Relaxed structures: amorphous SiO2/HfO2 with an oxide layer of 75% Tm and 25% Pa

Each slab has the added oxide between SiO2 below and HfO2 above. Learned potentials melted, quenched and relaxed it. DFT then relaxed only its middle, for up to 12 steps.

A slab (Hf24O110Pa2Si24Tm6), relaxed in r2SCAN:
166
Lattice="10.5 0 0 0 10.5 0 0 0 29" pbc="T T F"
O 3.967 4.629 5.117
O 3.258 1.998 5.352
O 1.226 3.705 5.408
O 4.621 7.228 5.449
Si 2.859 3.557 5.711
O 6.643 5.344 5.779
Si 5.016 5.669 5.864
O 6.356 9.007 6.114
O 9.648 1.973 6.18
O 9.304 4.615 6.16
O 8.404 7.239 6.218
O 3.869 9.921 6.168
O 8.76 9.915 6.341
Si 10.417 3.417 6.39
Si 4.815 8.59 6.383
Si 8.084 5.656 6.544
Si 3.644 0.997 6.598
Si 7.81 8.662 6.746
Si 8.967 0.831 7.129
O 5.014 1.647 7.187
O 2.965 3.715 7.323
O 4.716 5.544 7.441
O 2.458 1.23 7.741
O 7.546 1.38 7.687
O 0.539 3.223 7.909
O 4.599 8.04 7.913
O 2.336 6.853 8.097
O 8.011 5.58 8.173
Si 6.07 1.26 8.334
Si 2.073 2.758 8.275
Si 3.93 6.607 8.339
O 9.85 0.458 8.423
O 7.625 8.585 8.379
O 5.637 10.237 8.703
O 10.43 6.488 8.897
O 0.984 8.976 8.989
Si 1.25 7.393 9.184
Si 8.964 6.075 9.441
Si 6.453 9.035 9.443
O 5.984 2.17 9.632
Si 0.122 10.184 9.621
O 2.393 3.018 9.766
O 3.983 6 9.868
O 1.011 0.757 10.426
O 9.295 4.862 10.449
O 8.322 7.242 10.429
O 5.614 8.05 10.364
O 1.86 7.183 10.707
O 7.323 9.777 10.669
O 9.813 9.43 10.815
Si 5.965 2.885 11.071
O 7.01 4.088 11.115
Si 2.904 3.387 11.199
O 4.47 3.469 11.211
Si 3.066 6.207 11.22
Si 8.469 8.7 11.264
O 3.384 0.135 11.379
Si 1.962 0.702 11.745
O 2.246 4.798 11.658
Si 8.485 4.404 11.78
Tm 5.301 10.37 12.086
O 6.291 1.821 12.226
O 2.164 2.334 12.191
Tm 6.184 6.94 12.184
O 4.025 6.416 12.491
O 9.345 3.341 12.593
O 8.063 5.62 12.764
O 8.084 8.329 12.758
O 1.191 0.088 13.011
O 5.485 8.685 13.16
Tm 0.771 3.675 13.463
O 5.367 3.966 13.56
O 4.578 0.883 14.086
O 7.328 0.418 14.247
O 10.375 5.444 14.54
O 6.34 6.567 14.485
Si 0.909 0.512 14.57
Pa 6.119 2.409 14.55
Tm 4.399 5.482 14.655
O 0.971 2.101 14.76
O 2.298 4.735 14.812
Hf 8.36 5.996 14.781
Tm 6.868 8.762 14.752
O 9.906 10.499 14.912
Si 8.487 0.551 15.412
O 2.022 10.259 15.485
Si 1.116 5.542 15.639
O 8.575 7.687 15.739
O 8.365 2.116 15.773
Hf 3.947 0.177 15.879
O 5.261 4.047 16.032
O 1.647 6.992 15.976
O 8.044 4.642 16.11
O 5.164 9.078 16.063
O 5.382 1.508 16.439
O 7.888 10.048 16.543
O 0.547 4.573 16.897
Hf 8.725 3.362 17.438
O 3.158 1.857 17.583
Tm 1.598 8.323 17.629
Hf 8.787 8.55 17.686
O 3.384 9.659 17.706
O 10.43 9.758 17.731
Hf 4.988 3.195 17.778
O 3.617 7.069 17.813
O 10.252 7.156 17.842
O 10.349 2.137 17.896
O 6.907 7.457 17.911
O 3.312 4.365 17.96
Hf 5.102 8.388 18.01
O 7.016 2.578 18.111
Hf 1.611 3.267 18.096
O 8.659 4.86 18.922
O 5.482 4.796 19.072
O 5.483 10.017 19.159
O 8.417 10.059 19.199
Hf 10.276 0.594 19.291
Pa 3.332 0.517 19.372
Hf 6.991 0.973 19.422
Hf 3.394 5.86 19.352
Hf 10.37 6.013 19.415
Hf 6.981 6.074 19.412
O 1.42 4.684 19.518
O 1.581 10.002 19.63
O 1.711 7.199 19.746
O 1.669 2.04 19.818
O 5.047 2.012 19.776
O 8.718 1.971 19.945
O 5.136 7.254 19.885
O 8.681 7.292 19.907
O 3.407 0.885 21.517
O 6.904 0.887 21.516
O 10.402 0.884 21.513
O 3.406 6.135 21.516
O 6.9 6.135 21.518
O 10.405 6.134 21.513
O 3.408 3.412 21.709
O 6.901 3.413 21.71
O 10.406 3.41 21.708
O 3.407 8.661 21.709
O 6.903 8.663 21.707
O 10.405 8.662 21.708
Hf 1.657 2.296 21.996
Hf 5.154 2.295 22
Hf 8.653 2.296 21.997
Hf 1.655 7.547 21.995
Hf 5.155 7.545 21.998
Hf 8.654 7.547 21.997
Hf 3.406 4.881 23.099
Hf 6.904 4.881 23.102
Hf 10.406 4.882 23.096
Hf 3.407 10.131 23.1
Hf 6.905 10.132 23.1
Hf 10.406 10.134 23.097
O 1.651 0.927 23.47
O 5.159 0.925 23.476
O 8.657 0.926 23.472
O 1.658 3.734 23.523
O 5.153 3.731 23.531
O 8.654 3.732 23.523
O 1.652 6.176 23.466
O 5.155 6.174 23.474
O 8.656 6.173 23.467
O 1.657 8.986 23.521
O 5.156 8.983 23.527
O 8.654 8.984 23.523

A slab (Hf24O110Pa2Si24Tm6), relaxed in r2SCAN:
166
Lattice="10.5 0 0 0 10.5 0 0 0 30" pbc="T T F"
O 2.502 4.258 5.405
O 5.231 5.897 5.627
O 10.445 3.09 5.823
Si 3.899 4.96 6.054
O 7.493 2.953 6.249
O 7.966 6.501 6.284
Si 1.437 3.488 6.418
O 4.702 3.563 6.382
Si 9.06 3.06 6.764
Si 6.396 6.218 6.771
O 0.376 6.528 6.796
O 3.147 6.063 7.027
O 2.119 2.193 7.082
Si 6.14 3.351 7.131
Si 9.309 6.097 7.167
O 9.16 4.525 7.408
O 5.918 7.503 7.627
O 6.425 4.864 7.708
Si 1.668 5.991 7.717
O 9.197 1.808 7.797
O 1.319 4.409 7.778
O 5.834 2.175 8.201
O 3.481 0.656 8.447
O 5.696 10.062 8.365
Si 2.323 1.757 8.634
O 9.209 6.753 8.615
Si 6.169 8.598 8.786
Si 5.029 0.92 8.865
O 7.749 8.847 8.977
O 0.892 1.212 9.156
O 1.892 6.64 9.197
Si 9.854 1.72 9.279
O 3.053 2.751 9.741
Si 8.574 7.678 9.758
O 9.81 3.239 9.926
O 5.295 8.203 10.106
O 9.185 0.678 10.31
O 5.093 1.19 10.45
O 7.666 6.646 10.619
O 1.486 4.692 10.775
Si 1.997 6.25 10.772
O 9.4 8.58 10.837
Si 4.125 2.401 10.933
Si 0.27 3.706 11.141
O 3.583 6.436 11.145
O 5.003 3.644 11.409
Si 4.571 7.68 11.462
Si 9.015 10.064 11.476
O 0.805 2.247 11.662
O 1.109 7.112 11.761
O 7.443 10.262 11.931
O 3.358 1.727 12.208
Si 7.218 6.437 12.162
O 3.733 8.804 12.305
O 10.077 4.367 12.469
O 7.026 4.891 12.504
O 5.803 7.226 12.46
Si 1.911 2.084 12.817
O 6.861 2.321 12.766
Si 5.952 3.7 12.763
O 9.884 9.991 12.848
Si 6.854 0.754 13.116
O 8.28 7.197 13.123
Tm 10.464 7.86 13.299
O 5.385 0.24 13.543
O 1.938 3.544 13.529
O 1.593 0.826 13.745
Si 0.452 4.201 13.842
O 5.026 3.891 14.033
Pa 3.421 9.932 14.07
O 7.807 0.367 14.398
O 0.777 5.712 14.394
O 10.261 3.15 14.843
Pa 7.296 8.514 14.826
O 1.438 8.885 14.758
Tm 9.995 0.816 14.949
O 9.284 8.082 15.319
O 4.944 8.91 15.316
O 3.67 0.887 15.666
O 3.046 6.643 15.708
Si 1.687 5.824 15.825
Tm 4.264 3.559 15.934
O 6.809 7.015 16.029
O 6.312 2.465 16.078
O 1.127 1.341 16.296
O 1.965 4.274 16.256
O 8.05 4.499 16.349
Tm 5.618 0.496 16.556
Hf 0.634 8.614 16.665
O 7.259 9.671 16.659
O 8.966 2.099 16.814
Si 7.629 3.046 16.84
O 0.592 6.552 16.763
O 9.83 10.103 16.822
Tm 4.702 7.261 16.871
Hf 0.361 3.084 16.976
O 4.985 5.115 17.154
Tm 8.608 6.17 17.393
Hf 2.615 0.893 17.576
O 2.031 9.441 17.786
O 4.134 2.354 17.927
O 4.563 9.961 18.011
O 10.047 4.452 18.254
Hf 8.442 9.55 18.296
O 7.021 2.996 18.433
O 9.964 8.085 18.408
O 1.563 2.46 18.492
O 7.262 7.972 18.565
O 3.669 7.369 18.801
O 7.234 5.511 18.905
Hf 5.532 4.481 18.954
O 7.744 0.475 19.446
O 3.501 4.582 19.468
Hf 3.675 9.283 19.647
O 2.932 0.653 19.74
Hf 3.174 2.616 19.983
Hf 10.412 4.444 20.168
O 1.278 5.986 20.226
Hf 7.253 2.126 20.271
Hf 7.167 7.006 20.297
Hf 0.038 7.642 20.318
O 9.17 6.084 20.379
Hf 3.33 6.324 20.436
O 5.338 2.952 20.545
O 5.377 5.906 20.504
O 8.781 3.275 20.749
O 1.922 8.485 20.698
O 8.748 8.581 20.758
O 5.204 8.653 20.756
O 1.583 3.42 20.861
O 0.005 2.041 22.409
O 3.502 2.041 22.409
O 7.004 2.043 22.408
O 0.006 7.291 22.411
O 3.503 7.291 22.412
O 7.007 7.292 22.411
O 0.01 4.568 22.605
O 3.509 4.567 22.605
O 7.01 4.57 22.603
O 0.009 9.817 22.605
O 3.508 9.817 22.605
O 7.009 9.818 22.602
Hf 1.759 3.453 22.895
Hf 5.259 3.454 22.892
Hf 8.759 3.455 22.893
Hf 1.758 8.703 22.896
Hf 5.258 8.705 22.894
Hf 8.758 8.704 22.895
Hf 0.009 0.79 23.993
Hf 3.509 0.79 23.993
Hf 7.01 0.791 23.991
Hf 0.011 6.039 23.995
Hf 3.511 6.038 23.995
Hf 7.01 6.039 23.994
O 1.755 2.083 24.368
O 5.256 2.084 24.364
O 8.756 2.084 24.364
O 1.761 4.891 24.42
O 5.261 4.893 24.419
O 8.76 4.893 24.418
O 1.756 7.333 24.37
O 5.256 7.334 24.366
O 8.758 7.334 24.368
O 1.759 10.142 24.419
O 5.26 10.143 24.418
O 8.759 10.142 24.418

A slab (Hf24O110Pa2Si24Tm6), relaxed in r2SCAN:
166
Lattice="10.5 0 0 0 10.5 0 0 0 29" pbc="T T F"
O 4.016 4.548 5.184
O 1.372 5.433 5.303
O 9.2 5.596 5.255
O 5.059 8.904 5.264
O 6.581 5.103 5.389
O 3.246 7.139 5.363
O 7.426 7.683 5.429
O 5.934 2.507 5.547
O 7.062 10.428 5.502
O 2.529 9.743 5.642
O 8.515 2.015 5.651
O 0.161 3.307 5.823
Si 2.9 5.617 5.771
Si 7.759 6.128 5.838
Si 5.436 4.038 5.855
Si 3.629 8.592 5.935
Si 6.535 8.962 5.93
O 0.315 0.647 5.953
Si 0.003 4.905 5.976
Si 7.073 1.446 6.081
Si 9.963 1.967 6.353
Si 1.467 10.311 6.726
O 2.956 5.472 7.396
O 7.894 6.068 7.449
O 0.84 8.974 7.445
O 5.168 4.098 7.47
O 10.377 5.223 7.575
O 3.792 8.636 7.571
O 6.391 8.9 7.569
O 7.075 1.338 7.699
O 2.117 0.875 7.8
O 5.305 6.587 7.93
O 9.82 1.981 7.973
Si 4.356 5.309 8.194
O 4.625 1.343 8.279
Si 5.158 8.145 8.312
Si 9.157 5.873 8.428
O 9.595 7.39 8.843
Si 0.051 8.677 8.837
Si 3.195 1.13 8.981
Si 6.121 1.651 8.976
O 9.7 10.07 9.118
Si 9.711 1.136 9.309
O 6.635 3.113 9.456
O 8.648 4.925 9.65
O 3.89 5.262 9.733
O 2.768 2.433 9.832
O 5.072 8.379 9.874
O 1.128 8.489 9.981
O 3.33 10.378 9.985
O 6.361 0.681 10.25
Si 7.37 4.229 10.417
O 9.709 1.869 10.646
O 6.251 5.374 10.687
Si 4.153 9.296 10.836
Si 4.699 5.238 11.142
Si 2.92 2.838 11.41
Si 1.464 8.057 11.503
O 4.427 3.584 11.601
O 3.07 8.383 11.605
O 1.239 6.496 11.698
O 1.891 3.993 11.766
Si 6.576 0.174 11.854
O 7.632 3.57 11.857
O 5.149 9.772 12.01
O 7.924 9.839 11.988
O 2.76 1.509 12.27
O 4.384 6.133 12.383
O 0.666 8.985 12.536
Si 1.094 5.151 12.594
Tm 9.422 2.693 12.714
O 10.107 4.622 12.704
O 6.514 1.376 12.946
O 10.319 0.875 13.337
Tm 5.795 3.325 13.304
Hf 1.736 0.242 13.476
Tm 9.168 9.322 13.636
Tm 4.551 7.901 13.738
O 8.429 7.342 14.04
O 1.62 5.382 14.109
O 2.997 9.282 14.068
O 6.516 5.186 14.159
O 6.206 8.93 14.472
O 4.315 3.403 14.839
Si 7.739 6.117 14.784
O 2.115 1.471 15.013
O 10.35 2.946 14.975
O 0.494 9.796 15.178
O 8.859 5.093 15.328
O 8.5 0.142 15.453
Hf 0.247 4.9 15.526
O 3.941 7.139 15.75
Tm 2.04 8.396 15.753
Hf 6.628 10.036 15.92
O 5.191 0.807 16.005
Tm 5.023 5.143 15.964
Pa 10.429 1.182 16.143
Hf 3.646 2.013 16.17
O 6.918 6.513 16.177
O 0.515 6.844 16.216
O 2.712 10.29 16.964
O 5.536 3.407 17.216
O 9.282 2.39 17.399
O 3.381 4.935 17.457
O 6.127 8.816 17.498
O 2.238 2.359 17.603
O 0.39 4.649 17.595
O 9.063 8.237 17.709
O 2.029 8.107 17.854
Hf 7.346 7.1 18.038
Hf 0.193 6.818 18.183
O 0.195 0.148 18.302
Hf 3.516 6.792 18.279
O 5.594 6.005 18.542
O 8.815 5.768 18.592
Hf 9.28 3.74 18.847
O 7.519 0.272 18.928
Hf 2.14 3.918 18.884
Pa 2.32 10.121 18.904
Hf 5.655 3.995 19.042
O 4.195 0.48 19.122
O 1.917 5.999 19.181
Hf 9.158 9.627 19.186
Hf 5.826 9.818 19.268
O 7.438 3.254 19.59
O 4.062 8.345 19.588
O 0.442 3.064 19.696
O 3.922 3.27 19.681
O 0.281 8.316 19.696
O 7.386 8.29 19.731
O 2.2 4.33 21.314
O 5.702 4.331 21.314
O 9.201 4.33 21.313
O 2.199 9.582 21.326
O 5.702 9.581 21.324
O 9.199 9.582 21.329
O 2.201 1.801 21.513
O 5.698 1.803 21.514
O 9.199 1.803 21.515
O 2.2 7.056 21.518
O 5.699 7.055 21.517
O 9.2 7.055 21.519
Hf 0.45 2.917 21.795
Hf 3.95 2.916 21.797
Hf 7.449 2.917 21.796
Hf 0.45 8.17 21.811
Hf 3.951 8.168 21.808
Hf 7.45 8.169 21.809
Hf 2.2 0.333 22.908
Hf 5.699 0.331 22.907
Hf 9.198 0.335 22.909
Hf 2.2 5.578 22.9
Hf 5.699 5.578 22.9
Hf 9.199 5.577 22.9
O 0.45 1.478 23.325
O 3.948 1.476 23.328
O 7.448 1.478 23.326
O 0.45 4.282 23.27
O 3.951 4.282 23.271
O 7.452 4.283 23.27
O 0.45 6.722 23.329
O 3.948 6.722 23.33
O 7.448 6.723 23.329
O 0.451 9.536 23.285
O 3.954 9.534 23.282
O 7.448 9.536 23.285

A slab (Hf24O110Pa2Si24Tm6), relaxed in r2SCAN:
166
Lattice="10.5 0 0 0 10.5 0 0 0 30" pbc="T T F"
O 4.233 2.712 5.535
O 6.726 3.791 5.466
O 1.91 1.123 5.925
O 9.252 4.657 5.962
O 4.84 5.424 6.129
Si 5.255 3.833 6.151
O 0.233 6.815 6.279
O 0.331 9.541 6.301
Si 3.357 1.663 6.452
Si 7.985 3.82 6.494
O 4.16 0.255 6.679
O 8.288 2.269 6.812
O 8.543 8.26 6.754
Si 10.364 5.351 6.917
Si 10.164 8.204 6.914
Si 1.011 0.326 7.026
O 1.026 4.237 7.06
O 6.202 9.382 7.153
O 4.175 7.852 7.285
Si 4.406 6.244 7.495
Si 4.647 9.438 7.533
O 10.489 1.35 7.732
O 2.946 2.609 7.733
O 5.408 3.419 7.747
Si 7.622 9.087 7.807
O 7.623 4.59 7.884
O 3.037 5.492 7.886
Si 8.918 1.454 8.05
Si 2.288 4.052 8.061
O 8.337 10.475 8.144
O 1.908 10.267 8.251
O 9.9 5.67 8.449
O 10.433 8.205 8.528
Si 6.268 4.406 8.737
O 5.475 5.844 8.704
O 4.267 9.809 9.074
O 7.386 8.302 9.192
O 8.599 2.178 9.448
Si 10.288 6.881 9.455
O 1.802 3.773 9.579
Si 2.814 10.349 9.584
O 6.645 3.793 10.183
O 1.202 6.746 10.204
O 2.839 1.314 10.265
O 9.16 7.026 10.587
O 2.241 9.25 10.601
Si 7.694 2.6 10.716
Si 7.652 7.625 10.657
Si 2.365 2.805 10.771
O 6.597 6.477 10.993
Si 2.094 7.732 11.123
O 3.506 6.979 11.265
O 6.837 1.51 11.472
O 3.542 3.644 11.467
O 1.044 2.458 11.712
O 8.845 2.977 11.902
Pa 4.865 5.474 11.857
O 7.657 8.666 11.943
O 1.365 7.956 12.539
Si 10.27 2.635 12.65
O 6.056 4.314 12.905
O 5.483 7.765 13.164
Si 6.823 8.624 13.336
O 9.844 1.24 13.516
Tm 7.409 1.455 13.473
O 0.053 3.676 13.819
O 3.929 5.562 13.876
Si 0.872 8.069 14.044
O 6.601 10.093 13.983
O 10.245 9.259 14.228
O 0.43 6.615 14.509
O 7.633 7.975 14.669
Tm 4.154 7.466 14.751
Si 10.053 0.25 14.855
Tm 5.333 4.294 14.928
O 2.208 8.627 14.899
O 6.731 2.705 15.014
O 8.436 5.454 15.006
Hf 10.318 4.903 15.282
Si 7.569 6.621 15.617
O 8.655 0.533 15.66
O 6.034 6.119 15.695
O 0.76 0.434 15.936
O 1.463 4.647 16.446
O 5.207 8.44 16.43
Tm 7.158 9.469 16.484
O 3.195 6.766 16.633
Hf 1.633 9.334 16.748
O 4.142 4.246 16.819
O 0.328 7.932 16.785
Tm 7.558 2.264 16.854
O 9.36 3.863 16.905
O 6.191 0.678 17.035
Si 2.836 5.199 16.977
O 8.115 7.254 17.061
O 3.222 9.481 18.043
Pa 4.562 7.632 18.258
Hf 9.706 7.704 18.389
O 8.596 9.569 18.473
O 6.107 2.691 18.644
O 2.883 5.373 18.614
Tm 4.801 0.679 18.688
O 3.461 2.363 18.735
O 0.671 9.448 18.745
O 8.664 2.11 18.773
Hf 9.959 3.89 18.794
O 5.722 5.802 18.799
O 0.123 5.874 18.828
O 5.949 9.184 18.767
O 0.674 2.203 18.862
Hf 4.53 4.022 19.101
Hf 9.884 0.555 19.277
O 8.345 4.31 19.962
O 8.342 7.441 19.983
O 3.149 7.582 19.962
Hf 2.152 2.267 20.293
Hf 7.257 2.348 20.296
Hf 1.724 5.82 20.284
Hf 7.06 5.887 20.337
Hf 2.057 9.298 20.302
Hf 7.273 9.271 20.276
O 3.18 0.434 20.372
O 5.978 0.67 20.589
O 3.188 4.066 20.639
O 8.474 0.483 20.676
O 0.634 4.073 20.69
O 0.685 0.519 20.817
O 5.909 4.044 20.789
O 0.707 7.597 20.765
O 5.948 7.606 20.817
O 1.825 2.326 22.411
O 7.074 2.329 22.41
O 1.822 5.817 22.412
O 7.073 5.819 22.412
O 1.821 9.318 22.409
O 7.07 9.322 22.407
O 4.547 2.319 22.611
O 9.796 2.321 22.605
O 4.545 5.817 22.612
O 9.795 5.819 22.608
O 4.542 9.315 22.605
O 9.794 9.321 22.599
Hf 0.408 0.57 22.891
Hf 5.656 0.567 22.892
Hf 0.411 4.07 22.895
Hf 5.661 4.069 22.899
Hf 0.407 7.569 22.892
Hf 5.656 7.567 22.895
Hf 3.072 2.316 23.998
Hf 8.323 2.318 23.995
Hf 3.071 5.814 24
Hf 8.322 5.819 23.997
Hf 3.07 9.313 23.996
Hf 8.322 9.319 23.991
O 1.774 0.571 24.365
O 4.215 0.561 24.418
O 7.025 0.573 24.364
O 9.467 0.567 24.416
O 1.778 4.069 24.373
O 4.22 4.065 24.424
O 7.029 4.072 24.374
O 9.47 4.068 24.418
O 1.774 7.566 24.367
O 4.215 7.566 24.422
O 7.026 7.574 24.366
O 9.467 7.572 24.417

A slab (Hf24O110Pa2Si24Tm6), relaxed in r2SCAN:
166
Lattice="10.5 0 0 0 10.5 0 0 0 30" pbc="T T F"
O 2.177 1.953 5.267
O 4.917 3.121 5.529
O 10.025 1.533 5.685
O 7.594 2.522 5.781
O 1.139 9.95 5.787
O 7.888 10.375 5.914
Si 1.027 1.058 6.045
Si 3.613 2.255 6.04
O 4.228 0.771 6.214
Si 8.544 1.323 6.33
O 7.317 7.693 6.311
Si 6.32 3.353 6.366
O 6.665 4.953 6.373
O 0.892 7.412 6.526
O 9.104 5.886 6.647
O 3.289 8.769 6.665
Si 1.653 8.799 6.834
O 0.946 4.78 6.868
Si 7.343 9.203 6.914
Si 7.544 6.204 6.954
Si 0.102 6.146 7.175
Si 4.272 9.977 7.184
O 3.107 3.1 7.34
O 5.803 9.532 7.306
O 1.308 1.248 7.651
O 6.145 2.661 7.844
Si 2.081 4.221 7.875
O 8.712 1.345 7.974
O 3.034 5.487 8.231
O 8.376 9.32 8.194
O 1.35 9.315 8.376
O 7.179 6.339 8.533
O 3.615 0.023 8.569
Si 2.012 0.276 8.762
O 10.498 6.438 8.755
Si 8.544 0.18 9.098
O 1.17 3.546 9.079
Si 6.577 2.351 9.432
O 7.033 0.721 9.573
O 7.702 3.4 9.943
O 5.253 7.176 9.88
Si 6.821 6.895 10.003
O 1.822 1.134 10.106
Tm 3.522 5.969 10.143
Tm 4.992 9.35 10.27
O 9.39 10.206 10.349
O 5.3 2.339 10.416
Si 10.422 6.357 10.377
Si 1.378 2.71 10.462
O 7.285 8.435 10.527
O 3.19 8.202 10.722
O 9.649 5.021 10.769
O 2.612 3.638 11.036
O 7.215 5.789 11.046
O 9.674 7.656 10.954
O 1.445 6.452 11.072
Si 8.154 4.438 11.18
Si 8.759 8.941 11.228
O 0.204 2.629 11.564
O 4.649 0.124 11.72
Si 5.322 1.577 11.932
O 4.318 5.041 11.933
Si 2.244 7.709 11.939
O 6.716 1.525 12.631
Si 3.223 3.715 12.581
O 8.008 3.936 12.635
O 1.27 8.74 12.577
O 8.556 9.472 12.676
O 4.283 2.494 12.804
O 3.172 7.035 13.104
Si 0.397 2.361 13.232
O 0.455 0.766 13.384
O 1.916 2.996 13.397
Si 4.326 5.867 13.397
O 3.503 4.592 14.047
O 5.638 6.385 14.053
Tm 7.569 2.633 14.262
Si 8.406 9.661 14.321
Hf 1.302 9.761 14.274
O 9.894 2.858 14.373
O 7.187 8.675 14.667
O 2.825 0.444 14.807
O 8.331 0.669 14.855
O 9.874 9.097 14.879
Tm 3.606 2.469 15.083
O 5.649 2.305 15.573
O 1.79 8.769 16.017
O 1.065 6.3 16.112
Pa 6.365 7.261 16.114
O 8.106 5.817 16.286
O 4.547 8.274 16.295
O 4.398 5.594 16.433
O 7.985 3.051 16.517
Hf 2.933 7.007 16.519
Tm 9.629 1.675 16.557
Pa 9.932 7.469 16.645
O 2.416 2.362 16.761
Tm 2.803 0.046 16.948
O 8.114 8.287 17.026
Hf 6.374 1.872 17.454
O 0.801 0.641 17.652
O 4.741 0.619 17.663
O 8.016 0.68 17.655
Hf 8.336 4.573 17.938
O 10.074 3.324 18.035
O 6.233 6.456 18.247
O 6.291 3.728 18.323
O 9.737 6.052 18.274
Hf 4.63 4.97 18.404
O 3.053 6.624 18.394
Hf 1.551 2.744 18.526
O 10.355 8.601 18.494
O 3.045 3.921 18.811
O 2.845 9.313 18.854
O 6.313 9.107 19.023
Hf 0.98 10.121 19.522
Hf 4.677 10.139 19.503
Hf 7.996 10.223 19.462
O 6.364 1.134 19.631
O 2.543 1.269 19.574
O 9.798 0.786 19.814
Hf 9.96 7.009 20.051
Hf 6.428 7.255 20.097
O 8.094 5.523 20.174
Hf 2.767 7.333 20.235
O 4.717 5.645 20.303
O 1.123 5.734 20.35
O 8.277 8.254 20.274
O 4.577 8.245 20.507
O 1.065 8.336 20.616
O 1.056 2.962 20.989
O 4.6 2.935 21.193
O 8.121 2.909 21.177
O 4.508 0.424 21.387
O 7.973 0.377 21.441
O 1.145 0.438 21.473
Hf 9.842 1.91 21.616
Hf 2.842 1.964 21.609
Hf 6.359 1.973 21.622
O 2.835 6.379 22.023
O 6.337 6.378 22.017
O 9.85 6.374 22.022
Hf 1.107 4.841 22.221
Hf 4.607 4.844 22.22
Hf 8.112 4.842 22.219
O 2.856 3.855 22.718
O 6.357 3.858 22.717
O 9.856 3.851 22.727
O 2.84 8.949 22.699
O 9.84 8.945 22.702
O 6.346 8.95 22.688
Hf 1.086 10.047 23.247
Hf 4.587 10.05 23.236
Hf 8.088 10.049 23.248
O 2.846 0.885 23.402
O 6.345 0.885 23.404
O 9.847 0.881 23.42
Hf 2.843 7.281 23.828
Hf 6.344 7.286 23.823
Hf 9.846 7.277 23.83
O 1.097 6.027 23.966
O 4.596 6.03 23.96
O 8.097 6.032 23.957
O 1.092 8.467 24.548
O 4.599 8.472 24.54
O 8.086 8.47 24.548
